Relaxed surfaces of SrNi4O8 (R-3m)

Miller indices refer to the conventional cell with roughly a = 5.7 Å, c = 17.9 Å. A slab's termination, or an adsorbate's site, needn't be the most stable one. Unless it was free, the lattice is the bulk crystal's, which may come from another functional.

A (0001) slab (16 Ni, 32 O and 4 Sr atoms), relaxed in r2SCAN:
52
Lattice="5.6634 0 0 0 9.8093 0 0 0 27.3059" pbc="T T F"
Sr 0 0.273 8.015
O 0 8.392 9.567
O 2.832 8.428 9.577
O 1.356 0.919 9.721
O 4.308 0.919 9.721
O 0 3.328 9.811
O 2.832 3.434 9.81
O 1.405 5.703 9.772
O 4.258 5.703 9.772
Ni 0 6.58 10.65
Ni 2.832 6.589 10.6
Ni 1.421 9.082 10.615
Ni 4.243 9.082 10.615
Ni 0 1.731 10.768
Ni 2.832 1.743 10.794
Ni 1.419 4.151 10.766
Ni 4.244 4.151 10.766
O 1.428 7.474 11.518
O 4.235 7.474 11.518
O 0 0.026 11.629
O 2.832 9.737 11.641
O 2.832 4.877 11.744
O 1.322 2.551 11.767
O 4.341 2.551 11.767
O 0 4.896 11.762
Sr 2.832 8.053 13.572
Sr 0 3.391 13.734
O 2.832 6.549 15.544
O 1.51 8.893 15.539
O 4.154 8.893 15.539
O 0 6.567 15.562
O 2.832 1.609 15.677
O 0 1.707 15.665
O 1.403 3.97 15.788
O 4.26 3.97 15.788
Ni 1.412 7.293 16.54
Ni 4.251 7.293 16.54
Ni 0 9.701 16.512
Ni 2.832 9.713 16.538
Ni 1.411 2.362 16.69
Ni 4.252 2.362 16.69
Ni 0 4.856 16.706
Ni 2.832 4.864 16.656
O 1.426 5.741 17.534
O 4.237 5.741 17.534
O 0 8.01 17.496
O 2.832 8.116 17.495
O 1.476 0.716 17.585
O 4.187 0.716 17.585
O 0 3.016 17.729
O 2.832 3.052 17.739
Sr 2.832 1.362 19.291

A (0001) slab with CO added as an adsorbate (1 C, 16 Ni, 33 O and 4 Sr atoms, net moment 2 μB), relaxed in r2SCAN with the first 35 atoms held:
54
Lattice="5.6634 0 0 0 9.8093 0 0 0 27.3059" pbc="T T F"
Sr 0 0.273 6.765
O 0 8.392 8.317
O 2.832 8.428 8.327
O 1.356 0.919 8.471
O 4.308 0.919 8.471
O 1.405 5.703 8.522
O 4.258 5.703 8.522
O 0 3.328 8.561
O 2.832 3.434 8.56
Ni 2.832 6.589 9.35
Ni 0 6.58 9.4
Ni 1.421 9.082 9.365
Ni 4.243 9.082 9.365
Ni 0 1.731 9.518
Ni 2.832 1.743 9.544
Ni 1.419 4.151 9.516
Ni 4.244 4.151 9.516
O 1.428 7.474 10.268
O 4.235 7.474 10.268
O 0 0.026 10.379
O 2.832 9.737 10.391
O 1.322 2.551 10.517
O 4.341 2.551 10.517
O 0 4.896 10.512
O 2.832 4.877 10.494
Sr 2.832 8.053 12.322
Sr 0 3.391 12.484
O 2.832 6.549 14.294
O 0 6.567 14.312
O 1.51 8.893 14.289
O 4.154 8.893 14.289
O 2.832 1.609 14.427
O 0 1.707 14.415
O 1.403 3.97 14.538
O 4.26 3.97 14.538
Ni 5.661 9.751 15.237
Ni 1.417 7.311 15.269
Ni 4.246 7.311 15.269
Ni 2.831 9.735 15.277
Ni 1.43 2.368 15.439
Ni 4.233 2.368 15.44
Ni 2.832 4.87 15.401
Ni 0 4.875 15.539
O 2.831 8.111 16.225
O 0 8.157 16.16
O 1.479 0.681 16.308
O 4.176 0.686 16.316
O 1.434 5.782 16.273
O 4.229 5.783 16.273
O 2.831 3.09 16.505
O 0.013 2.712 17.321
C 0.001 3.968 17.433
Sr 2.817 1.431 18.055
O 5.656 4.72 18.357

A (0001) slab with CO added as an adsorbate (1 C, 16 Ni, 33 O and 4 Sr atoms, net moment 2 μB), relaxed in r2SCAN with the first 35 atoms held:
54
Lattice="5.6634 0 0 0 9.8093 0 0 0 27.3059" pbc="T T F"
Sr 0 0.273 6.765
O 0 8.392 8.317
O 2.832 8.428 8.327
O 1.356 0.919 8.471
O 4.308 0.919 8.471
O 1.405 5.703 8.522
O 4.258 5.703 8.522
O 0 3.328 8.561
O 2.832 3.434 8.56
Ni 2.832 6.589 9.35
Ni 0 6.58 9.4
Ni 1.421 9.082 9.365
Ni 4.243 9.082 9.365
Ni 0 1.731 9.518
Ni 2.832 1.743 9.544
Ni 1.419 4.151 9.516
Ni 4.244 4.151 9.516
O 1.428 7.474 10.268
O 4.235 7.474 10.268
O 0 0.026 10.379
O 2.832 9.737 10.391
O 1.322 2.551 10.517
O 4.341 2.551 10.517
O 0 4.896 10.512
O 2.832 4.877 10.494
Sr 2.832 8.053 12.322
Sr 0 3.391 12.484
O 2.832 6.549 14.294
O 0 6.567 14.312
O 1.51 8.893 14.289
O 4.154 8.893 14.289
O 2.832 1.609 14.427
O 0 1.707 14.415
O 1.403 3.97 14.538
O 4.26 3.97 14.538
Ni 0.006 9.76 15.245
Ni 1.422 7.316 15.277
Ni 4.243 7.317 15.275
Ni 2.834 9.745 15.287
Ni 0.003 4.907 15.407
Ni 2.834 4.863 15.42
Ni 1.434 2.376 15.468
Ni 4.228 2.374 15.452
O 2.834 8.11 16.231
O 0.001 8.162 16.166
O 1.493 0.7 16.334
O 4.198 0.689 16.312
O 1.414 5.765 16.274
O 4.253 5.765 16.273
O 2.83 3.062 16.509
O 5.656 3.09 17.031
Sr 2.875 1.385 18.173
C 5.552 2.676 18.2
O 0.694 2.284 19.042

A (0001) slab with CO added as an adsorbate (1 C, 16 Ni, 33 O and 4 Sr atoms), relaxed in r2SCAN with the first 35 atoms held:
54
Lattice="5.6634 0 0 0 9.8093 0 0 0 27.3059" pbc="T T F"
Sr 0 0.273 6.765
O 0 8.392 8.317
O 2.832 8.428 8.327
O 1.356 0.919 8.471
O 4.308 0.919 8.471
O 1.405 5.703 8.522
O 4.258 5.703 8.522
O 0 3.328 8.561
O 2.832 3.434 8.56
Ni 2.832 6.589 9.35
Ni 0 6.58 9.4
Ni 1.421 9.082 9.365
Ni 4.243 9.082 9.365
Ni 0 1.731 9.518
Ni 2.832 1.743 9.544
Ni 1.419 4.151 9.516
Ni 4.244 4.151 9.516
O 1.428 7.474 10.268
O 4.235 7.474 10.268
O 0 0.026 10.379
O 2.832 9.737 10.391
O 1.322 2.551 10.517
O 4.341 2.551 10.517
O 0 4.896 10.512
O 2.832 4.877 10.494
Sr 2.832 8.053 12.322
Sr 0 3.391 12.484
O 2.832 6.549 14.294
O 0 6.567 14.312
O 1.51 8.893 14.289
O 4.154 8.893 14.289
O 2.832 1.609 14.427
O 0 1.707 14.415
O 1.403 3.97 14.538
O 4.26 3.97 14.538
Ni 1.411 7.302 15.288
Ni 4.251 7.302 15.289
Ni 2.831 9.712 15.286
Ni 5.659 9.748 15.267
Ni 1.473 2.34 15.426
Ni 4.195 2.336 15.427
Ni 2.828 4.881 15.355
Ni 5.662 4.881 15.425
O 0 8.028 16.233
O 2.832 8.124 16.248
O 1.529 0.737 16.324
O 4.139 0.737 16.32
O 1.434 5.729 16.266
O 4.229 5.729 16.268
O 0.02 2.986 16.618
C 0.031 2.693 17.959
Sr 2.847 0.939 18.311
O 4.582 2.544 18.514
O 1.151 2.583 18.507

A (0001) slab with H2O added as an adsorbate (2 H, 16 Ni, 33 O and 4 Sr atoms), relaxed in r2SCAN with the first 35 atoms held:
55
Lattice="5.6634 0 0 0 9.8093 0 0 0 27.3059" pbc="T T F"
Sr 0 0.273 6.765
O 0 8.392 8.317
O 2.832 8.428 8.327
O 1.356 0.919 8.471
O 4.308 0.919 8.471
O 1.405 5.703 8.522
O 4.258 5.703 8.522
O 0 3.328 8.561
O 2.832 3.434 8.56
Ni 2.832 6.589 9.35
Ni 0 6.58 9.4
Ni 1.421 9.082 9.365
Ni 4.243 9.082 9.365
Ni 0 1.731 9.518
Ni 2.832 1.743 9.544
Ni 1.419 4.151 9.516
Ni 4.244 4.151 9.516
O 1.428 7.474 10.268
O 4.235 7.474 10.268
O 0 0.026 10.379
O 2.832 9.737 10.391
O 1.322 2.551 10.517
O 4.341 2.551 10.517
O 0 4.896 10.512
O 2.832 4.877 10.494
Sr 2.832 8.053 12.322
Sr 0 3.391 12.484
O 2.832 6.549 14.294
O 0 6.567 14.312
O 1.51 8.893 14.289
O 4.154 8.893 14.289
O 2.832 1.609 14.427
O 0 1.707 14.415
O 1.403 3.97 14.538
O 4.26 3.97 14.538
Ni 1.413 7.296 15.289
Ni 4.251 7.296 15.289
Ni 0.002 9.708 15.273
Ni 2.832 9.714 15.292
Ni 1.424 2.352 15.442
Ni 4.24 2.354 15.437
Ni 0 4.868 15.445
Ni 2.831 4.863 15.406
O 0 8.012 16.244
O 2.832 8.119 16.242
O 1.49 0.718 16.335
O 4.178 0.716 16.327
O 1.426 5.742 16.282
O 4.237 5.742 16.282
O 2.832 3.035 16.492
O 5.661 3.017 16.474
H 5.482 2.577 17.777
Sr 2.868 1.346 18.149
O 5.286 2.281 18.799
H 5.312 3.124 19.262
